Relaxed point defects in AgInSe2 (I-42d)

Each is one defect in a periodic cell, named by the atoms that it adds and removes. Nearby atoms may have rearranged, and its site needn't be the most stable one. Unless it was free, the lattice is the bulk crystal's, which may come from another functional.

Pd in place of one Ag atom (Ag11In12PdSe24, charge +1, atomic moments summing to 1.6 μB), loosely relaxed in r2SCAN:
48
Lattice="3.0743 -9.223 -5.9396 3.0743 9.223 -5.9396 9.223 -3.0743 5.9396" pbc="T T T"
Pd 6.137 -0.009 -11.8
Ag 6.109 -3.024 -8.997
In 9.208 0.002 -8.909
Se 4.625 -4.608 -7.463
Se 7.641 -1.49 -7.455
Se 4.631 1.506 -7.458
In 6.193 -6.091 -5.986
Ag 9.206 -3.054 -5.997
Ag 3.085 -3.084 -5.943
In 6.127 0.005 -5.931
In 12.296 0.006 -5.898
Ag 3.09 3.046 -5.949
In 6.152 6.145 -5.898
Se 4.659 -7.701 -4.577
Se 13.781 -4.585 -4.581
Se 7.656 -4.58 -4.459
Se 10.777 -1.546 -4.47
Se 7.656 1.538 -4.476
Se 4.638 4.602 -4.453
Se 4.626 -1.531 -4.434
Ag 3.11 -6.186 -3.043
Ag 9.211 -6.124 -2.979
In 6.15 -3.062 -2.961
In 12.297 -3.058 -2.983
Ag 9.198 -0.015 -2.972
In 6.156 3.059 -2.98
Ag 3.035 -0.046 -2.93
In 12.262 3.095 -2.938
Ag 9.244 6.167 -2.917
Se 7.704 -7.731 -1.498
Se 4.574 -4.569 -1.511
Se 10.783 -4.576 -1.506
Se 7.682 -1.575 -1.467
Se 10.758 1.543 -1.49
Se 4.609 1.567 -1.499
Se 7.682 4.556 -1.485
Se 10.843 -10.8 -1.384
Se 1.453 -1.497 -1.375
Ag 6.154 -6.13 -0.022
In 9.239 -3.081 -0.012
Ag 6.131 0.006 0.004
In 9.179 2.999 -0.021
Se 10.722 -7.652 1.51
Se 7.718 -4.595 1.483
Se 10.745 -1.557 1.486
Se 4.59 -1.539 1.517
Se 7.711 1.5 1.531
In 9.259 -0.031 2.986

Pd in place of one Ag atom (Ag31In32PdSe64, charge -1), relaxed in r2SCAN:
128
Lattice="0 -12.2974 -11.8791 -12.2974 0 -11.8791 12.2974 0 -11.8791" pbc="T T T"
Se -1.531 -10.805 -31.186
In 6.154 -12.291 -29.679
In 0.007 -6.148 -29.687
Se 1.495 -10.757 -28.204
Se -4.664 -10.749 -28.21
Se -1.5 -7.691 -28.21
Ag -3.089 -12.293 -26.747
Ag 3.085 -12.295 -26.744
In -6.164 -9.227 -26.711
In -0.001 -9.22 -26.719
Se -7.706 -10.72 -25.236
Se -1.548 -10.715 -25.239
Se 4.614 -10.719 -25.232
Se -4.608 -7.725 -25.245
Se 1.538 -7.723 -25.234
Se -1.546 -4.552 -25.239
Ag -0.004 -12.294 -23.775
Ag 6.182 -12.294 -23.771
In 3.078 -9.219 -23.75
Ag -0.004 -6.124 -23.777
In -9.25 -9.249 -23.713
In -3.08 -9.218 -23.747
In -3.046 -3.046 -23.715
Se -1.506 -1.449 -22.351
Se -10.787 -10.847 -22.346
Se -4.577 -10.768 -22.272
Se 1.576 -10.758 -22.268
Se 7.749 -10.768 -22.258
Se -7.726 -7.68 -22.268
Se -1.585 -7.674 -22.27
Se 4.57 -7.682 -22.259
Se -4.576 -4.613 -22.272
Se 1.568 -4.596 -22.266
In -9.248 -12.259 -20.792
In 3.072 -12.294 -20.779
Ag -12.254 -9.271 -20.845
Ag -6.159 -9.224 -20.802
Ag -0.004 -9.211 -20.802
Ag 6.165 -9.236 -20.812
In -9.222 -6.154 -20.776
In 9.23 -6.162 -20.789
In -3.085 -6.139 -20.778
In 3.064 -6.134 -20.789
Ag -0.042 -3.027 -20.842
In -3.049 -0.043 -20.795
Se -7.676 -10.797 -19.286
Se -1.533 -10.802 -19.301
Se 4.613 -10.8 -19.295
Se -10.775 -7.654 -19.311
Se -4.617 -7.648 -19.295
Se 1.532 -7.636 -19.298
Se 7.68 -7.645 -19.297
Se 4.615 -4.65 -19.299
Se -7.688 -4.649 -19.292
Se -1.528 -4.645 -19.312
Se -4.625 -1.503 -19.29
Se 1.53 -1.493 -19.304
Ag -9.226 -9.22 -17.84
Ag -3.081 -9.232 -17.827
Ag 3.065 -9.223 -17.833
Ag 9.228 -9.236 -17.844
In -0.014 -6.151 -17.808
In -6.151 -6.149 -17.808
In 6.148 -6.147 -17.811
Ag -3.073 -3.076 -17.841
Ag 3.071 -3.066 -17.841
In -6.158 -0.011 -17.803
In -0.001 0.001 -17.818
Se -4.641 -10.763 -16.304
Se 1.49 -10.75 -16.327
Se -7.65 -7.689 -16.325
Se -1.501 -7.696 -16.325
Se 4.65 -7.687 -16.329
Se -10.802 -4.603 -16.328
Se -4.653 -4.607 -16.328
Se 1.491 -4.606 -16.331
Se 7.643 -4.605 -16.328
Se -7.66 -1.537 -16.308
Se -1.499 -1.536 -16.325
Se 4.656 -1.546 -16.327
Ag -3.08 -6.159 -14.862
Ag 3.063 -6.157 -14.86
Ag -9.221 -6.133 -14.861
Ag 9.235 -6.135 -14.86
Ag -3.016 -12.245 -14.823
In -0.031 -9.252 -14.808
In -6.143 -9.214 -14.837
In -6.162 -3.088 -14.836
In -0.004 -3.075 -14.841
In 6.162 -3.065 -14.829
In -12.27 -3.046 -14.813
Se 1.548 -7.743 -13.362
Se -1.539 -4.574 -13.354
Se 4.602 -4.565 -13.365
Se -4.616 -1.58 -13.359
Se 1.54 -1.577 -13.359
Se 7.712 -1.573 -13.363
Se -1.443 -10.807 -13.27
Se -4.603 -7.729 -13.348
Se -7.694 -4.573 -13.342
Se -10.829 -1.493 -13.299
In -3.039 -9.263 -11.901
Ag -6.143 -6.154 -11.896
Ag 0.004 -6.178 -11.898
Ag 6.143 -6.15 -11.903
In -3.082 -3.077 -11.873
In 3.073 -3.073 -11.866
In -9.26 -3.037 -11.901
Pd -12.277 -0.025 -11.91
Ag -6.175 -0.009 -11.893
Se -1.573 -7.7 -10.386
Se -4.574 -4.614 -10.381
Se 1.577 -4.62 -10.39
Se -7.752 -1.528 -10.382
Se -1.583 -1.534 -10.391
Se 4.571 -1.526 -10.393
Ag -6.162 -3.059 -8.934
Ag -0.007 -3.086 -8.924
Ag 6.149 -3.076 -8.923
In -3.079 0 -8.9
Se -1.539 -4.659 -7.417
Se -4.618 -1.497 -7.416
Se 1.525 -1.494 -7.424
Ag -3.064 -3.07 -5.95
Ag 3.071 -3.065 -5.948
In -0.003 -0.001 -5.919
Se -1.499 -1.541 -4.442
Ag 3.034 -0.022 -2.962

Pd in place of one Ag atom (Ag31In32PdSe64, atomic moments summing to 0.8 μB), relaxed in r2SCAN:
128
Lattice="0 -12.2974 -11.8791 -12.2974 0 -11.8791 12.2974 0 -11.8791" pbc="T T T"
Se -1.527 -10.794 -31.227
In -0.008 -12.291 -29.725
Se -4.649 -10.759 -28.225
Se 1.491 -10.762 -28.229
Se -1.5 -7.699 -28.224
Ag -3.075 -12.294 -26.742
Ag 3.069 -12.294 -26.743
In -0.003 -9.23 -26.736
In 0.007 -3.063 -26.675
Se -7.689 -10.712 -25.254
Se -1.541 -10.721 -25.245
Se 4.605 -10.719 -25.248
Se -4.616 -7.732 -25.245
Se 1.535 -7.733 -25.247
Se -1.544 -4.603 -25.243
Ag -6.151 -12.286 -23.769
Ag -0.003 -12.293 -23.764
In -3.077 -9.226 -23.759
In 3.072 -9.225 -23.757
Ag 0.007 -6.161 -23.755
In 3.108 -3.1 -23.736
Se -10.748 -10.796 -22.413
Se -1.562 -1.487 -22.42
Se -4.57 -10.761 -22.268
Se 1.573 -10.76 -22.271
Se 7.703 -10.743 -22.28
Se -7.722 -7.676 -22.261
Se -1.577 -7.694 -22.268
Se 4.566 -7.683 -22.27
Se -4.585 -4.619 -22.259
Se 1.581 -4.621 -22.259
Ag -0.045 -3.019 -20.878
In -9.248 -12.28 -20.842
In -3.071 -12.294 -20.781
In 3.065 -12.296 -20.781
In 9.239 -12.294 -20.85
Ag -6.142 -9.219 -20.788
Ag -0.002 -9.23 -20.784
Ag 6.137 -9.217 -20.783
In -3.072 -6.154 -20.786
In 3.069 -6.157 -20.772
Se -7.702 -10.797 -19.323
Se -1.534 -10.803 -19.286
Se 4.599 -10.796 -19.296
Se 1.53 -7.654 -19.288
Se -10.776 -7.65 -19.324
Se -4.604 -7.647 -19.291
Se 7.684 -7.639 -19.302
Se -7.693 -4.646 -19.293
Se -1.521 -4.636 -19.334
Se 4.61 -4.648 -19.301
Se -4.599 -1.484 -19.331
Se 1.517 -1.486 -19.346
Ag -3.068 -3.067 -17.851
Ag 3.061 -3.049 -17.852
In -6.152 -12.291 -17.826
Ag -9.231 -9.22 -17.84
Ag -3.076 -9.23 -17.807
Ag 3.059 -9.234 -17.803
Ag 9.231 -9.236 -17.848
In -6.148 -6.145 -17.821
In -0.003 -6.14 -17.819
In 6.147 -6.144 -17.817
In 12.297 -6.145 -17.813
Se -4.649 -4.593 -16.352
Se -4.645 -10.774 -16.309
Se 1.494 -10.772 -16.294
Se -7.648 -7.691 -16.347
Se -1.496 -7.691 -16.322
Se 4.649 -7.684 -16.336
Se -10.803 -4.599 -16.315
Se 1.495 -4.588 -16.348
Se 7.644 -4.608 -16.332
Se -7.654 -1.521 -16.315
Se -1.501 -1.528 -16.349
Se 4.643 -1.531 -16.346
In -6.155 -9.221 -14.852
In 6.148 -9.228 -14.861
Ag -9.224 -6.159 -14.861
Ag 9.216 -6.165 -14.868
Ag -3.07 -6.129 -14.87
Ag 3.076 -6.128 -14.874
In -6.143 -3.068 -14.852
In -0.003 -3.059 -14.859
In 6.141 -3.065 -14.861
Ag -3.037 -12.255 -14.779
In -0.006 -9.232 -14.807
Ag -9.268 -0.045 -14.787
Se -4.62 -7.698 -13.381
Se 1.538 -7.69 -13.372
Se -7.677 -4.584 -13.375
Se -1.54 -4.556 -13.369
Se 4.609 -4.562 -13.367
Se -4.612 -1.568 -13.365
Se 1.534 -1.569 -13.366
Se 7.676 -1.581 -13.371
Se -1.503 -10.727 -13.237
Se -10.798 -1.564 -13.233
Pd -0.005 -12.294 -11.921
In -3.102 -9.18 -11.866
In 3.088 -9.186 -11.901
Ag -6.148 -6.143 -11.871
Ag -0.009 -6.132 -11.88
Ag 6.145 -6.148 -11.895
In -3.076 -3.065 -11.879
In 3.071 -3.066 -11.882
In 9.199 -3.108 -11.898
Ag 6.141 -0.001 -11.891
Se -1.585 -7.663 -10.379
Se -4.572 -4.601 -10.388
Se 1.573 -4.599 -10.391
Se -7.708 -1.535 -10.389
Se -1.578 -1.53 -10.392
Se 4.564 -1.529 -10.391
Ag 0.043 -9.255 -8.984
In -3.074 -6.129 -8.893
In 3.069 -6.137 -8.909
Ag -6.141 -3.066 -8.899
Ag -0.004 -3.065 -8.908
Ag 6.138 -3.067 -8.909
Se -1.535 -4.635 -7.406
Se -4.599 -1.493 -7.409
Se 1.53 -1.494 -7.41
Ag -3.06 -3.057 -5.916
Ag 3.074 -3.067 -5.93
In -0.004 -0.003 -5.913
In 6.15 0.001 -5.949
Se -1.494 -1.523 -4.405

One interstitial H atom (Ag12HIn12Se24, charge +1), loosely relaxed in r2SCAN:
49
Lattice="3.0743 -9.223 -5.9396 3.0743 9.223 -5.9396 9.223 -3.0743 5.9396" pbc="T T T"
Ag 6.18 -3.121 -8.916
In 9.36 -0.135 -8.789
Ag 5.764 3.421 -8.55
Se 4.606 -4.638 -7.424
Se 7.697 -1.549 -7.413
Se 4.632 1.413 -7.422
In 6.288 -6.026 -6.046
Ag 3.135 3.07 -5.986
Ag 9.268 -3.086 -5.91
Ag 3.146 -3 -5.949
In 6.211 -0.017 -5.912
Se 4.846 -7.861 -4.616
Se 7.697 1.537 -4.457
Se 4.678 4.595 -4.469
Se 13.808 -4.655 -4.434
Se 7.693 -4.613 -4.41
Se 4.672 -1.506 -4.429
Se 10.82 -1.521 -4.446
H 4.165 -6.895 -3.646
Ag 9.287 -6.182 -2.963
In 6.167 -3.054 -2.976
In 12.29 -3.107 -3.001
Ag 3.059 0.022 -2.964
In 6.203 3.08 -2.99
Ag 9.23 6.146 -2.956
Ag 9.247 0.01 -2.944
Se 10.772 -10.702 -1.508
Se 7.725 -7.72 -1.474
Se 4.663 -4.578 -1.464
Se 10.768 -4.574 -1.489
Se 1.56 -1.563 -1.474
Se 7.707 -1.574 -1.493
Se 4.65 1.578 -1.514
Se 10.805 1.581 -1.501
Se 7.711 4.572 -1.479
In 9.257 -9.232 0.013
Ag 6.209 -6.16 0.03
In 3.086 -3.077 0.001
In 9.25 -3.059 -0.012
Ag 6.197 0.016 -0.022
In 9.251 3.058 -0.021
Ag 12.183 6.088 -0.05
Se 10.728 -7.603 1.43
Se 7.737 -4.573 1.478
Se 4.624 -1.544 1.45
Se 10.764 -1.521 1.452
Se 7.757 1.53 1.469
In 9.257 -0.012 2.939
In 9.22 -6.1 2.963

One interstitial H atom (Ag12HIn12Se24, charge -1), loosely relaxed in r2SCAN:
49
Lattice="3.0743 -9.223 -5.9396 3.0743 9.223 -5.9396 9.223 -3.0743 5.9396" pbc="T T T"
Ag 6.101 -3.085 -8.884
In 9.224 -0.041 -8.914
Ag 6.15 3.033 -8.941
Se 7.71 -1.544 -7.408
Se 4.622 1.476 -7.434
Se 4.593 -4.608 -7.32
Ag 9.362 -3.178 -6.057
In 6.162 -0.021 -5.959
In 6.143 -6.15 -5.936
Ag 9.175 3.106 -5.896
In 6.097 6.1 -5.92
Se 4.663 -7.732 -4.479
Se 7.63 -4.547 -4.504
Se 13.86 -4.544 -4.486
Se 10.853 -1.56 -4.548
Se 7.626 1.518 -4.452
Se 4.63 -1.491 -4.435
Se 4.65 4.556 -4.406
Ag 9.236 -0.077 -3.063
In 6.117 -3.07 -2.99
In 12.317 -3.077 -3.016
Ag 9.022 -6.099 -2.895
Ag 3.013 -0.047 -2.89
In 6.219 3.091 -2.899
Ag 9.261 6.133 -2.824
Se 10.886 -10.544 -1.705
Se 10.74 -4.571 -1.55
Se 10.797 1.49 -1.617
Se 4.582 -4.577 -1.507
Se 1.472 -1.624 -1.452
Se 7.675 -1.584 -1.514
Se 4.576 1.592 -1.515
Se 7.612 -7.763 -1.422
Se 7.88 4.389 -1.394
Ag 12.196 -12.161 -0.128
In 9.311 -9.265 -0.108
Ag 12.259 -6.069 0.026
In 9.221 -3.089 -0.034
Ag 6.041 -0.092 -0.039
Ag 12.28 -0.017 -0.012
In 9.412 2.758 0.256
Se 10.742 -7.704 1.441
Se 7.717 -4.597 1.473
Se 4.556 -1.636 1.522
Se 10.74 -1.62 1.453
H 10.375 1.525 1.456
Se 7.388 1.576 1.475
In 9.396 0.324 2.637
In 9.218 -6.18 2.907
